Relaxed point defects in MgZn2Cd2Se5 (I-4m2)

Each is one defect in a periodic cell, named by the atoms that it adds and removes. Nearby atoms may have rearranged, and its site needn't be the most stable one. Unless it was free, the lattice is the bulk crystal's, which may come from another functional.

One interstitial Se atom (Cd18Mg9Se46Zn18, charge -1, atomic moments summing to 0.7 μB), loosely relaxed in r2SCAN+rVV10:
91
Lattice="12.4221 0 0 0 12.4221 0 6.2111 6.2111 14.8367" pbc="T T T"
Mg 4.136 4.143 0.002
Mg 4.131 8.296 0.027
Mg 8.418 8.414 -0.001
Mg 12.261 8.43 0.002
Mg 4.14 12.411 0.026
Se 8.283 2.023 1.428
Se 12.42 2.033 1.434
Se 8.283 6.242 1.439
Se 12.419 6.254 1.442
Se 4.142 2.074 1.491
Se 4.138 6.21 1.493
Se 4.15 10.353 1.556
Se 7.978 10.345 1.786
Se 12.748 10.363 1.775
Zn 10.378 10.358 2.733
Zn 2.055 2.061 2.815
Zn 6.238 2.058 2.811
Zn 10.352 2.1 2.773
Zn 2.052 6.226 2.821
Zn 6.232 6.213 2.815
Zn 10.354 6.194 2.787
Zn 6.027 10.342 3.12
Zn 2.273 10.359 3.116
Se 10.35 8.269 4.103
Se 10.352 12.452 4.096
Se 2.052 4.144 4.154
Se 6.228 4.136 4.155
Se 10.35 4.144 4.151
Se 2.135 8.206 4.29
Se 6.144 8.191 4.291
Se 2.139 12.512 4.293
Se 6.149 12.503 4.285
Cd 8.321 12.47 5.749
Cd 12.381 12.469 5.747
Cd 4.138 4.141 5.751
Cd 8.29 4.145 5.792
Cd 12.409 4.145 5.791
Cd 8.316 8.245 5.754
Cd 12.381 8.242 5.75
Cd 4.136 8.168 5.967
Cd 4.145 12.538 5.964
Se 8.396 10.358 7.307
Se 12.296 10.355 7.304
Se 8.283 6.204 7.424
Se 12.414 6.204 7.424
Se 4.138 10.354 7.414
Se 8.283 14.506 7.423
Se 12.414 14.505 7.422
Se 4.141 6.097 7.525
Se 4.143 14.607 7.524
Cd 6.324 10.359 8.858
Cd 14.369 10.351 8.852
Cd 10.349 6.198 9.049
Cd 10.348 14.503 9.047
Cd 6.243 6.166 9.095
Cd 14.456 6.171 9.091
Cd 10.347 10.35 9.087
Cd 6.244 14.54 9.095
Cd 14.457 14.536 9.087
Se 6.307 8.354 10.534
Se 14.407 8.354 10.539
Se 6.293 12.357 10.541
Se 14.395 12.351 10.533
Se 10.354 8.261 10.684
Se 10.347 12.438 10.684
Se 10.35 16.56 10.689
Se 14.475 16.561 10.745
Se 6.212 16.562 10.756
Zn 16.573 8.5 11.689
Zn 16.552 12.2 11.684
Zn 8.275 8.255 12.022
Zn 12.436 8.252 12.021
Zn 8.267 12.433 12.022
Zn 12.428 12.427 12.021
Zn 16.549 16.547 12.13
Zn 8.3 16.559 12.057
Zn 12.397 16.556 12.06
Se 16.569 6.575 13.048
Se 16.55 14.12 13.059
Se 8.282 10.348 13.346
Se 12.416 10.345 13.347
Se 16.562 10.358 13.277
Se 8.24 6.207 13.404
Se 12.467 6.204 13.405
Se 8.232 14.494 13.4
Se 12.454 14.489 13.4
Mg 14.503 10.347 14.808
Mg 18.618 10.358 14.813
Se 16.55 16.532 14.781
Mg 14.653 18.476 14.825
Mg 18.473 18.487 14.829

One interstitial Mg atom (Cd18Mg10Se45Zn18, charge +2), relaxed in r2SCAN+rVV10:
91
Lattice="12.4221 0 0 0 12.4221 0 6.2111 6.2111 14.8367" pbc="T T T"
Se 4.147 2.081 1.468
Se 8.294 2.064 1.501
Se 12.413 2.064 1.503
Se 4.146 6.203 1.468
Se 8.296 6.221 1.5
Se 12.411 6.22 1.502
Se 4.147 10.351 1.463
Se 8.285 10.354 1.464
Se 12.44 10.352 1.458
Zn 10.369 10.363 2.706
Zn 2.092 2.109 2.807
Zn 6.206 2.105 2.815
Zn 10.354 2.171 2.79
Zn 10.355 6.124 2.795
Zn 2.09 6.194 2.807
Zn 6.207 6.194 2.81
Zn 2.088 10.35 2.798
Zn 6.216 10.349 2.796
Se 2.116 8.279 4.121
Se 6.166 8.281 4.122
Se 2.12 12.432 4.111
Se 6.168 12.428 4.114
Se 10.352 4.146 4.223
Se 2.077 4.151 4.164
Se 6.205 4.15 4.166
Se 10.351 8.332 4.246
Se 10.354 12.384 4.248
Cd 4.139 4.144 5.793
Cd 8.243 4.141 5.798
Cd 12.46 4.138 5.797
Cd 8.107 8.116 5.796
Cd 12.591 8.109 5.79
Cd 4.139 8.257 5.797
Mg 10.352 10.355 5.836
Cd 4.141 12.456 5.792
Cd 8.107 12.593 5.794
Cd 12.602 12.588 5.788
Se 12.403 10.349 7.345
Se 8.301 10.354 7.348
Se 4.137 6.207 7.411
Se 4.138 10.356 7.38
Se 4.136 14.501 7.411
Se 8.276 6.167 7.464
Se 12.421 6.165 7.463
Se 8.276 14.537 7.464
Se 12.42 14.531 7.46
Cd 6.178 6.188 9.056
Cd 10.348 6.195 9.075
Cd 14.517 6.187 9.055
Cd 6.122 10.35 9.089
Cd 14.576 10.349 9.089
Cd 6.177 14.513 9.055
Cd 10.349 14.5 9.073
Cd 14.514 14.513 9.054
Cd 10.353 10.349 9.152
Se 14.484 12.428 10.649
Se 6.215 8.271 10.654
Se 10.354 8.26 10.679
Se 14.483 8.27 10.65
Se 6.216 12.427 10.652
Se 10.355 12.436 10.682
Se 6.207 16.56 10.679
Se 10.354 16.557 10.681
Se 14.495 16.559 10.678
Zn 8.277 8.272 12.01
Zn 12.431 8.269 12.015
Zn 16.559 8.27 11.998
Zn 8.277 12.411 12.011
Zn 12.433 12.41 12.016
Zn 16.56 12.402 11.996
Zn 12.427 16.549 12.007
Zn 16.563 16.548 12.005
Zn 8.281 16.551 12.005
Se 8.28 6.207 13.341
Se 12.424 6.204 13.343
Se 16.562 6.208 13.337
Se 8.27 10.345 13.343
Se 12.433 10.344 13.344
Se 16.561 10.342 13.341
Se 8.28 14.483 13.343
Se 12.425 14.483 13.344
Se 16.562 14.474 13.334
Mg 6.207 6.224 14.81
Mg 10.351 6.219 14.821
Mg 14.495 6.223 14.812
Mg 10.35 10.353 14.81
Mg 14.497 10.353 14.834
Mg 18.625 10.353 14.834
Mg 6.205 14.48 14.81
Mg 10.351 14.487 14.82
Mg 14.497 14.485 14.812

One interstitial Cd atom (Cd19Mg9Se45Zn18, charge +2), relaxed in r2SCAN+rVV10:
91
Lattice="12.4221 0 0 0 12.4221 0 6.2111 6.2111 14.8367" pbc="T T T"
Se 4.146 2.071 1.476
Se 8.284 2.056 1.495
Se 12.422 2.056 1.497
Se 4.145 6.201 1.475
Se 8.281 6.206 1.493
Se 12.424 6.203 1.494
Se 4.147 10.347 1.471
Se 8.279 10.341 1.472
Se 12.438 10.34 1.471
Zn 10.353 6.039 2.746
Zn 10.362 10.332 2.719
Zn 2.091 2.084 2.819
Zn 6.206 2.085 2.824
Zn 10.353 2.19 2.762
Zn 2.092 6.188 2.82
Zn 6.202 6.188 2.824
Zn 2.088 10.343 2.802
Zn 6.215 10.347 2.802
Se 2.112 8.275 4.13
Se 6.165 8.279 4.129
Se 2.115 12.415 4.127
Se 6.17 12.416 4.13
Se 2.08 4.136 4.166
Se 6.203 4.137 4.169
Se 10.351 4.122 4.236
Se 10.349 8.249 4.191
Se 10.354 12.42 4.195
Cd 4.139 4.137 5.796
Cd 8.236 4.126 5.806
Cd 12.467 4.123 5.804
Cd 8.115 8.114 5.797
Cd 12.58 8.106 5.794
Cd 4.138 8.248 5.802
Cd 4.141 12.453 5.8
Cd 8.12 12.56 5.799
Cd 12.587 12.556 5.799
Cd 10.352 10.336 5.87
Se 4.136 6.2 7.415
Se 4.14 10.349 7.383
Se 8.215 10.337 7.423
Se 12.488 10.332 7.424
Se 4.137 14.497 7.417
Se 8.279 6.16 7.462
Se 12.419 6.156 7.462
Se 8.28 14.515 7.462
Se 12.418 14.513 7.461
Cd 6.18 6.179 9.051
Cd 10.348 6.187 9.074
Cd 14.514 6.181 9.054
Cd 6.182 14.508 9.052
Cd 10.348 14.501 9.075
Cd 14.512 14.51 9.053
Cd 6.058 10.345 9.157
Cd 10.35 10.342 9.158
Cd 14.645 10.347 9.158
Se 6.218 8.246 10.67
Se 10.356 8.248 10.682
Se 14.493 8.248 10.672
Se 6.216 12.44 10.673
Se 10.356 12.435 10.682
Se 14.496 12.442 10.674
Se 6.21 16.554 10.678
Se 10.355 16.553 10.685
Se 14.495 16.555 10.679
Zn 8.284 8.268 12.017
Zn 12.43 8.266 12.019
Zn 16.569 8.262 12.014
Zn 8.285 12.41 12.017
Zn 12.43 12.41 12.019
Zn 16.569 12.416 12.021
Zn 8.281 16.55 12.006
Zn 12.428 16.548 12.01
Zn 16.566 16.549 12.003
Se 8.279 6.202 13.346
Se 12.423 6.2 13.347
Se 16.562 6.199 13.348
Se 8.277 10.342 13.343
Se 12.425 10.341 13.343
Se 16.562 10.341 13.346
Se 8.282 14.482 13.346
Se 12.421 14.481 13.348
Se 16.563 14.486 13.35
Mg 6.207 6.207 14.819
Mg 10.35 6.212 14.824
Mg 14.492 6.207 14.819
Mg 6.211 10.34 14.827
Mg 10.35 10.347 14.821
Mg 14.488 10.341 14.827
Mg 6.21 14.476 14.818
Mg 10.35 14.485 14.825
Mg 14.491 14.479 14.818

One interstitial Cd atom (Cd19Mg9Se45Zn18, charge +1, atomic moments summing to 0.6 μB), relaxed in r2SCAN+rVV10:
91
Lattice="12.4221 0 0 0 12.4221 0 6.2111 6.2111 14.8367" pbc="T T T"
Mg 0.007 8.277 -0.001
Mg 0.01 12.411 -0.001
Se 4.146 2.067 1.482
Se 8.264 2.076 1.462
Se 12.446 2.074 1.464
Se 4.148 6.2 1.48
Se 8.263 6.191 1.459
Se 12.449 6.189 1.46
Se 4.146 10.346 1.486
Se 8.278 10.345 1.493
Se 12.429 10.343 1.5
Zn 10.356 2.18 2.732
Zn 10.358 6.075 2.725
Zn 2.085 2.077 2.826
Zn 6.214 2.077 2.827
Zn 2.087 6.194 2.823
Zn 6.215 6.194 2.825
Zn 2.085 10.345 2.827
Zn 6.216 10.348 2.826
Zn 10.353 10.34 2.788
Se 10.349 8.163 4.119
Se 10.349 12.516 4.122
Se 2.079 4.137 4.168
Se 6.206 4.137 4.169
Se 10.352 4.131 4.19
Se 2.097 8.273 4.153
Se 6.18 8.276 4.151
Se 2.096 12.418 4.152
Se 6.181 12.419 4.152
Cd 4.14 4.137 5.798
Cd 8.261 4.13 5.791
Cd 12.442 4.128 5.789
Cd 8.178 8.177 5.797
Cd 12.516 8.172 5.795
Cd 4.137 8.265 5.814
Cd 4.137 12.433 5.812
Cd 8.18 12.502 5.799
Cd 12.516 12.501 5.797
Cd 10.351 10.339 5.865
Se 4.137 6.201 7.419
Se 8.278 6.175 7.441
Se 12.422 6.172 7.441
Se 4.141 10.348 7.409
Se 4.139 14.494 7.42
Se 8.277 14.506 7.44
Se 12.422 14.504 7.44
Se 8.144 10.339 7.494
Se 12.557 10.336 7.495
Cd 6.193 6.19 9.047
Cd 6.194 14.495 9.048
Cd 14.504 14.495 9.049
Cd 10.349 6.185 9.053
Cd 14.505 6.192 9.05
Cd 10.349 10.34 9.095
Cd 10.349 14.491 9.051
Cd 6.067 10.343 9.184
Cd 14.634 10.344 9.181
Se 6.202 8.23 10.698
Se 14.509 8.233 10.699
Se 10.355 8.253 10.658
Se 10.353 12.424 10.661
Se 6.202 12.452 10.7
Se 14.507 12.451 10.701
Se 10.354 16.548 10.67
Se 6.21 16.552 10.673
Se 14.497 16.553 10.674
Zn 16.568 8.232 12.047
Zn 8.289 8.259 12.001
Zn 12.423 8.26 12.001
Zn 8.289 12.411 12.007
Zn 12.421 12.413 12.005
Zn 16.567 12.429 12.046
Zn 8.283 16.546 12
Zn 12.426 16.547 12.002
Zn 16.567 16.547 12.005
Se 8.286 6.195 13.345
Se 12.418 6.197 13.346
Se 8.298 10.337 13.324
Se 12.408 10.339 13.323
Se 16.565 10.335 13.346
Se 8.285 14.483 13.348
Se 12.417 14.484 13.348
Se 16.564 6.174 13.38
Se 16.562 14.5 13.376
Mg 6.231 10.342 14.797
Mg 10.352 10.344 14.826
Mg 14.473 10.344 14.796
Mg 10.35 14.486 14.835
Mg 14.482 14.489 14.834
Mg 10.351 18.628 14.833
Mg 14.482 18.626 14.833

One interstitial Zn atom (Cd18Mg9Se45Zn19, charge +2), relaxed in r2SCAN+rVV10:
91
Lattice="12.4221 0 0 0 12.4221 0 6.2111 6.2111 14.8367" pbc="T T T"
Se 4.146 2.072 1.482
Se 8.287 2.071 1.488
Se 12.43 2.072 1.482
Se 4.117 6.214 1.455
Se 12.464 6.213 1.454
Se 8.29 6.261 1.497
Se 8.286 10.305 1.501
Se 4.121 10.354 1.455
Se 12.463 10.355 1.454
Zn 2.081 2.07 2.822
Zn 6.205 2.07 2.811
Zn 10.377 2.067 2.809
Zn 6.087 6.112 2.843
Zn 10.501 6.11 2.843
Zn 2.084 6.175 2.84
Zn 2.085 10.392 2.837
Zn 10.501 10.45 2.846
Zn 8.277 8.28 2.917
Zn 6.087 10.449 2.852
Se 2.069 8.285 4.138
Se 2.072 4.131 4.168
Se 6.212 4.116 4.185
Se 10.353 4.114 4.183
Se 6.2 8.278 4.198
Se 10.363 8.281 4.193
Se 2.071 12.435 4.167
Se 10.354 12.448 4.185
Se 6.212 12.452 4.187
Cd 4.124 4.12 5.799
Cd 8.282 4.12 5.806
Cd 12.439 4.121 5.799
Cd 8.283 12.45 5.806
Cd 4.123 12.455 5.798
Cd 12.44 12.457 5.799
Cd 3.973 8.289 5.929
Cd 12.582 8.288 5.927
Cd 8.283 8.282 6.015
Se 4.149 6.185 7.42
Se 12.406 6.185 7.421
Se 4.148 10.39 7.422
Se 12.404 10.39 7.421
Se 4.139 14.497 7.424
Se 8.278 14.495 7.424
Se 12.418 14.499 7.425
Se 8.276 6.155 7.453
Se 8.276 10.411 7.451
Cd 14.488 6.206 9.041
Cd 14.485 10.357 9.041
Cd 6.206 14.493 9.038
Cd 10.348 14.493 9.037
Cd 14.488 14.493 9.034
Cd 6.198 6.215 9.071
Cd 10.353 6.214 9.07
Cd 6.199 10.345 9.071
Cd 10.35 10.347 9.07
Se 6.205 8.278 10.675
Se 10.354 8.28 10.671
Se 14.486 8.28 10.655
Se 6.212 12.424 10.655
Se 10.336 12.424 10.653
Se 14.481 12.423 10.651
Se 6.211 16.557 10.657
Se 10.337 16.557 10.654
Se 14.482 16.56 10.652
Zn 8.282 8.269 12
Zn 12.423 8.266 11.999
Zn 16.552 8.266 11.993
Zn 8.275 12.405 11.993
Zn 12.405 12.392 11.958
Zn 16.558 12.392 11.954
Zn 8.275 16.55 11.994
Zn 12.406 16.562 11.96
Zn 16.557 16.562 11.958
Se 8.281 6.202 13.332
Se 12.417 6.191 13.343
Se 16.564 6.192 13.342
Se 8.282 10.344 13.335
Se 12.417 10.351 13.342
Se 16.564 10.351 13.341
Se 8.279 14.481 13.33
Se 12.384 14.481 13.295
Se 16.597 14.481 13.293
Mg 14.491 14.495 14.634
Mg 6.22 6.234 14.81
Mg 10.34 6.233 14.813
Mg 14.489 6.272 14.771
Mg 6.219 10.335 14.811
Mg 10.341 10.335 14.814
Mg 14.489 10.293 14.77
Mg 6.219 14.495 14.8
Mg 10.339 14.496 14.8

Se in place of one Mg atom (Cd18Mg8Se46Zn18, charge +2), relaxed in r2SCAN+rVV10:
90
Lattice="12.4221 0 0 0 12.4221 0 6.2111 6.2111 14.8367" pbc="T T T"
Mg 4.153 4.159 0.001
Mg 8.261 4.159 0.002
Mg 4.155 8.268 0.001
Mg 8.264 8.269 0.002
Mg 4.175 12.427 0.038
Mg 8.238 12.427 0.045
Se 4.155 2.079 1.482
Se 8.274 2.08 1.483
Se 4.146 6.213 1.498
Se 8.292 6.214 1.496
Se 12.43 6.215 1.497
Se 8.273 10.35 1.481
Se 4.157 10.351 1.477
Se 12.421 2.092 1.566
Se 12.422 10.335 1.559
Zn 2.09 6.21 2.833
Zn 6.225 6.218 2.837
Zn 10.355 6.214 2.832
Zn 2.191 2.047 2.916
Zn 6.219 2.082 2.862
Zn 10.246 2.054 2.916
Zn 2.194 10.38 2.91
Zn 6.218 10.366 2.86
Zn 10.246 10.378 2.913
Se 2.045 4.138 4.163
Se 10.375 4.144 4.166
Se 6.21 4.151 4.171
Se 2.046 8.29 4.158
Se 6.21 8.291 4.165
Se 10.381 8.289 4.163
Se 2.061 12.424 4.223
Se 6.209 12.435 4.181
Se 10.359 12.427 4.221
Cd 4.136 4.135 5.783
Cd 8.281 4.139 5.784
Cd 12.421 4.139 5.825
Cd 4.137 8.297 5.78
Cd 8.283 8.299 5.777
Cd 12.425 8.295 5.827
Cd 4.158 12.427 5.834
Cd 8.259 12.429 5.831
Cd 12.418 12.429 5.878
Se 4.12 6.215 7.381
Se 8.293 6.22 7.382
Se 12.417 6.216 7.422
Se 4.122 10.342 7.419
Se 8.292 10.344 7.418
Se 4.124 14.509 7.42
Se 8.295 14.51 7.419
Se 12.418 10.34 7.456
Se 12.422 14.515 7.457
Cd 6.206 6.213 8.96
Cd 10.336 6.211 9.015
Cd 14.497 6.215 9.012
Cd 6.207 10.377 9.001
Cd 6.209 14.471 9.001
Cd 10.337 10.349 9.058
Cd 14.496 10.35 9.058
Cd 10.341 14.497 9.058
Cd 14.498 14.5 9.06
Se 6.211 8.276 10.614
Se 6.215 16.57 10.611
Se 10.345 8.255 10.68
Se 14.498 8.256 10.679
Se 6.2 12.422 10.657
Se 10.345 12.421 10.672
Se 14.485 12.423 10.669
Se 10.35 16.588 10.681
Se 14.498 16.593 10.678
Zn 8.255 8.388 11.928
Zn 16.59 8.39 11.923
Zn 8.259 16.431 11.923
Zn 16.592 16.429 11.913
Zn 12.423 8.277 12.01
Zn 8.27 12.406 11.977
Zn 12.417 12.408 12
Zn 16.553 12.405 11.979
Zn 12.427 16.544 12.012
Se 8.286 6.201 13.275
Se 12.422 6.205 13.347
Se 16.556 6.201 13.279
Se 12.42 10.342 13.343
Se 12.422 14.486 13.342
Se 8.283 10.356 13.36
Se 16.555 10.354 13.361
Se 8.286 14.47 13.356
Se 16.555 14.473 13.354
Se 18.624 6.211 14.832
Mg 6.208 10.396 14.802
Mg 6.208 14.451 14.795

Se in place of one Mg atom (Cd18Mg8Se46Zn18, charge -2), relaxed in r2SCAN+rVV10:
90
Lattice="12.4221 0 0 0 12.4221 0 6.2111 6.2111 14.8367" pbc="T T T"
Mg 4.15 4.164 0.003
Mg 8.236 8.249 0.006
Mg 4.074 8.321 0.021
Mg 0.041 4.142 0.07
Mg 8.699 12.247 0.094
Se 12.497 2.017 1.395
Se 12.399 6.346 1.374
Se 8.365 2.006 1.461
Se 4.183 2.101 1.495
Se 4.132 6.241 1.499
Se 8.285 6.163 1.48
Se 4.153 10.4 1.503
Se 8.222 10.234 1.602
Se 12.455 10.116 1.992
Zn 10.514 2.102 2.733
Zn 6.28 2.044 2.783
Zn 2.027 2.178 2.76
Zn 6.221 6.203 2.834
Zn 10.407 6.206 2.795
Zn 1.999 6.307 2.787
Zn 6.173 10.317 2.891
Zn 10.262 10.276 3
Zn 2.203 10.47 2.967
Se 10.378 4.145 4.15
Se 10.321 12.458 4.145
Se 6.235 4.121 4.164
Se 2.077 4.237 4.154
Se 6.173 8.24 4.232
Se 2.12 8.311 4.241
Se 6.226 12.426 4.189
Se 2.127 12.563 4.223
Se 10.262 8.169 4.289
Cd 12.4 12.429 5.712
Cd 4.143 4.168 5.768
Cd 8.318 4.156 5.775
Cd 12.434 4.173 5.782
Cd 12.412 8.274 5.778
Cd 4.179 12.48 5.832
Cd 8.306 12.46 5.799
Cd 4.134 8.239 5.891
Cd 8.207 8.229 5.895
Se 12.432 6.223 7.43
Se 4.145 10.382 7.419
Se 8.316 10.376 7.409
Se 12.362 10.38 7.361
Se 4.149 14.546 7.44
Se 8.293 14.518 7.427
Se 12.359 14.488 7.361
Se 4.156 6.172 7.485
Se 8.269 6.158 7.488
Cd 6.24 10.414 9.005
Cd 14.427 10.369 8.953
Cd 14.425 14.433 8.958
Cd 6.204 6.208 9.132
Cd 10.372 6.23 9.069
Cd 14.484 6.208 9.085
Cd 10.359 10.366 9.082
Cd 6.23 14.537 9.051
Cd 10.356 14.539 9.073
Se 6.349 8.357 10.613
Se 14.516 8.351 10.598
Se 14.456 12.396 10.621
Se 14.394 16.477 10.565
Se 10.438 8.295 10.691
Se 6.202 12.453 10.654
Se 10.32 12.454 10.685
Se 6.248 16.551 10.703
Se 10.364 16.593 10.698
Zn 16.682 8.422 11.863
Zn 16.508 16.474 11.87
Zn 12.413 12.414 12.004
Zn 16.535 12.385 11.969
Zn 12.43 16.614 12.046
Zn 8.382 8.227 12.083
Zn 12.515 8.2 12.05
Zn 8.243 12.489 12.058
Zn 8.318 16.72 12.105
Se 16.289 6.263 12.827
Se 12.441 10.339 13.346
Se 8.301 10.396 13.344
Se 16.603 10.366 13.345
Se 16.446 14.44 13.261
Se 12.368 14.491 13.359
Se 8.208 14.582 13.384
Se 12.566 6.191 13.472
Se 8.229 6.28 13.452
Mg 10.358 6.261 14.773
Mg 14.519 10.291 14.822
Mg 18.459 14.884 14.773
Se 17.584 17.611 14.819

Se in place of one Mg atom (Cd18Mg8Se46Zn18, charge +1, atomic moments summing to 0.7 μB), relaxed in r2SCAN+rVV10:
90
Lattice="12.4221 0 0 0 12.4221 0 6.2111 6.2111 14.8367" pbc="T T T"
Mg 12.417 4.124 0.016
Mg 4.145 4.154 0.011
Mg 8.267 4.154 0.012
Mg 4.144 8.278 0.006
Mg 8.271 8.279 0.007
Mg 4.171 12.442 0.053
Mg 8.246 12.442 0.056
Se 4.145 2.089 1.502
Se 8.288 2.089 1.503
Se 12.428 2.06 1.518
Se 4.149 6.22 1.498
Se 8.288 6.22 1.499
Se 12.429 6.198 1.502
Se 4.15 10.354 1.49
Se 8.282 10.355 1.492
Se 12.424 10.251 1.636
Zn 2.081 2.075 2.846
Zn 10.362 2.075 2.846
Zn 2.086 6.215 2.839
Zn 6.223 6.222 2.845
Zn 10.359 6.218 2.842
Zn 6.221 2.086 2.853
Zn 2.168 10.38 2.923
Zn 6.219 10.367 2.854
Zn 10.268 10.384 2.928
Se 2.058 4.149 4.173
Se 10.357 4.15 4.173
Se 6.208 4.155 4.18
Se 2.069 8.285 4.186
Se 6.21 8.296 4.176
Se 10.358 8.287 4.189
Se 2.075 12.446 4.206
Se 6.21 12.436 4.181
Se 10.347 12.449 4.21
Cd 4.133 4.144 5.793
Cd 8.28 4.144 5.794
Cd 12.416 4.152 5.809
Cd 4.148 8.292 5.807
Cd 8.273 8.293 5.805
Cd 12.425 8.295 5.822
Cd 4.152 12.438 5.821
Cd 8.265 12.439 5.821
Cd 12.422 12.418 5.828
Se 4.132 6.214 7.411
Se 8.279 6.216 7.411
Se 12.416 6.219 7.425
Se 4.128 10.358 7.425
Se 8.288 10.358 7.424
Se 12.419 10.353 7.444
Se 4.131 14.509 7.427
Se 8.279 14.51 7.427
Se 12.418 14.5 7.419
Cd 6.205 6.21 9.009
Cd 10.339 6.216 9.027
Cd 14.49 6.216 9.024
Cd 6.208 10.391 9.016
Cd 6.204 14.491 9.027
Cd 10.352 14.476 9.033
Cd 14.479 14.478 9.034
Cd 10.346 10.36 9.052
Cd 14.491 10.361 9.053
Se 6.212 8.296 10.628
Se 10.379 16.561 10.643
Se 14.472 16.563 10.643
Se 10.355 8.274 10.673
Se 14.485 8.274 10.668
Se 6.206 12.434 10.67
Se 10.349 12.424 10.678
Se 14.491 12.425 10.677
Se 6.209 16.571 10.65
Zn 8.267 8.403 11.939
Zn 16.576 8.403 11.93
Zn 8.303 16.48 11.919
Zn 16.545 16.481 11.927
Zn 12.423 8.276 12.019
Zn 8.276 12.428 11.998
Zn 12.422 12.411 12.008
Zn 16.562 12.425 12.002
Zn 12.427 16.547 12.009
Se 8.376 6.219 13.225
Se 16.465 6.222 13.224
Se 12.422 6.203 13.356
Se 12.418 10.345 13.354
Se 8.277 10.376 13.367
Se 16.559 10.371 13.367
Se 8.279 14.502 13.357
Se 12.42 14.489 13.352
Se 16.56 14.5 13.36
Se 6.207 18.202 14.534
Mg 18.63 14.457 14.834

Se in place of one Mg atom (Cd18Mg8Se46Zn18, charge -1, atomic moments summing to 0.6 μB), loosely relaxed in r2SCAN+rVV10:
90
Lattice="12.4221 0 0 0 12.4221 0 6.2111 6.2111 14.8367" pbc="T T T"
Mg 0.036 4.075 0.019
Mg 4.151 4.146 0.002
Mg 4.129 8.299 0.008
Mg 8.268 8.268 0.005
Mg 12.431 8.313 0.033
Se 11.32 12 0.057
Mg 8.502 12.365 0.104
Se 12.453 2.015 1.478
Se 4.161 2.077 1.485
Se 8.316 2.074 1.503
Se 4.153 6.221 1.491
Se 8.296 6.192 1.487
Se 12.43 6.189 1.476
Se 4.133 10.372 1.493
Se 8.245 10.279 1.553
Se 12.415 10.198 1.733
Zn 2.07 2.076 2.798
Zn 6.229 2.063 2.818
Zn 10.431 2.069 2.805
Zn 2.077 6.214 2.835
Zn 6.227 6.212 2.839
Zn 10.373 6.179 2.842
Zn 6.178 10.341 2.852
Zn 10.295 10.257 2.931
Zn 2.131 10.374 2.91
Se 2.085 4.147 4.171
Se 6.224 4.138 4.173
Se 10.356 4.125 4.188
Se 2.084 8.265 4.209
Se 6.187 8.271 4.202
Se 6.218 12.426 4.18
Se 10.326 12.407 4.152
Se 2.093 12.456 4.202
Se 10.301 8.191 4.259
Cd 12.394 12.427 5.744
Cd 4.148 4.153 5.791
Cd 8.29 4.158 5.806
Cd 12.436 4.154 5.789
Cd 4.13 8.271 5.842
Cd 12.417 8.278 5.803
Cd 8.294 12.444 5.796
Cd 4.159 12.452 5.807
Cd 8.226 8.258 5.86
Se 4.151 6.2 7.447
Se 12.427 6.211 7.424
Se 4.152 10.374 7.419
Se 8.31 10.373 7.416
Se 12.393 10.376 7.385
Se 4.151 14.514 7.429
Se 8.295 14.503 7.425
Se 12.386 14.483 7.384
Se 8.276 6.193 7.471
Cd 14.49 6.226 9.049
Cd 6.237 10.414 9.019
Cd 14.461 10.421 8.98
Cd 6.229 14.527 9.042
Cd 14.453 14.46 8.981
Cd 6.199 6.232 9.092
Cd 10.371 6.216 9.065
Cd 10.365 10.352 9.064
Cd 10.359 14.523 9.062
Se 6.315 8.35 10.63
Se 14.481 8.358 10.586
Se 14.436 16.519 10.59
Se 10.427 8.286 10.677
Se 10.354 12.435 10.67
Se 14.497 12.439 10.667
Se 6.219 12.459 10.673
Se 6.256 16.57 10.678
Se 10.365 16.576 10.694
Zn 16.625 8.48 11.822
Zn 16.546 16.504 11.859
Zn 12.485 8.221 12.049
Zn 8.288 12.439 12.032
Zn 12.424 12.414 12.008
Zn 16.572 12.473 12.014
Zn 12.431 16.608 12.038
Zn 8.381 8.211 12.062
Zn 8.319 16.695 12.092
Se 16.187 6.308 12.86
Se 12.439 10.343 13.348
Se 8.304 10.359 13.343
Se 16.589 10.398 13.345
Se 12.416 14.496 13.349
Se 12.501 6.199 13.448
Se 8.224 6.258 13.429
Se 8.277 14.529 13.355
Se 16.562 14.545 13.359
Mg 10.323 6.229 14.78
Mg 14.506 10.33 14.831
